Computed properties of CaMgCu2As2 (P-3m1)

This crystal was derived from CaMgCu2P2 (P-3m1; itself a constructed crystal) by replacing P by As.

How was it computed?
r2SCAN: meta-GGA DFT (VASP), gave the structure
HSE06: hybrid DFT (VASP), at the r2SCAN geometry
PBEsol: plane-wave DFT (VASP), relaxed for itself
MACE-MPA-0: machine-learned potential, relaxed for itself

Computing times, on virtual CPUs of a shared AMD EPYC server
Method | k-points | One run
r2SCAN (VASP) | 10×10×5 | not given
PBEsol (VASP) | 10×10×5 | not given
r2SCAN+D3(BJ) (GPAW) | 10×10×5 | 3.2 min on 6 CPUs
HSE06 (VASP) | 8×8×4 | not given
HSE12s (VASP) | 8×8×4 | not given
MACE-MPA-0 | n/a | under 1 s on 1 CPU
One run is the wall time to compute the 6-atom cell from scratch, at fixed geometry with those k-points, plus any analysis of its bands, orbitals and charges, which differs between methods. HSE06 (VASP) takes its exact exchange from every second k-point along each axis.

Optical values are for the mean permittivity over polarisations, from direct transitions, broadened by 0.1 eV or more, and lack excitons, local fields and phonons. They have a k-mesh of their own (16×16×8), which can leave them a few per cent off. The onset of absorption is not the band gap. In tests on known crystals, it was typically 23% too low in PBEsol and 8% too low in r2SCAN. In tests on known crystals, the index and extinction at 193 nm were typically 0.1 off, and at times 0.6. A method whose gap is too narrow can find absorption in a crystal that is really transparent at that wavelength.

What does the calculation predict?
Band gap (eV): r2SCAN gives 0.03, HSE06 gives 0.43, PBEsol gives 0.00
Formation energy (eV/atom): r2SCAN gives −0.682, PBEsol gives −0.592, MACE-MPA-0 gives −0.562
Volume per atom (Å³): r2SCAN gives 18.09, PBEsol gives 17.69, MACE-MPA-0 gives 18.50
Onset of strong absorption (10 per μm), in eV: r2SCAN gives 1.42
Reflectance at 589 nm (%): r2SCAN gives 44.4, PBEsol gives 50.7
Refractive index at 589 nm: r2SCAN gives 4.52, PBEsol gives 4.58
Extinction coefficient at 193 nm: r2SCAN gives 2.06, PBEsol gives 2.19
Bulk modulus (GPa): MACE-MPA-0 gives 60

What is known of its stability?
At 0 K, MACE-MPA-0 finds it unstable, with imaginary vibration in a supercell of 24 atoms (down to 27i cm⁻¹).

Where are the atoms?
The crystal is trigonal (P-3m1). Its primitive cell in fractional coordinates:
a, b, c = 4.118, 4.118, 7.389 Å; α, β, γ = 90°, 90°, 120°
Mg 0 0 0.5
As 0.3333 0.6667 0.7397
As 0.6667 0.3333 0.2603
Ca 0 0 0
Cu 0.3333 0.6667 0.2995
Cu 0.6667 0.3333 0.7005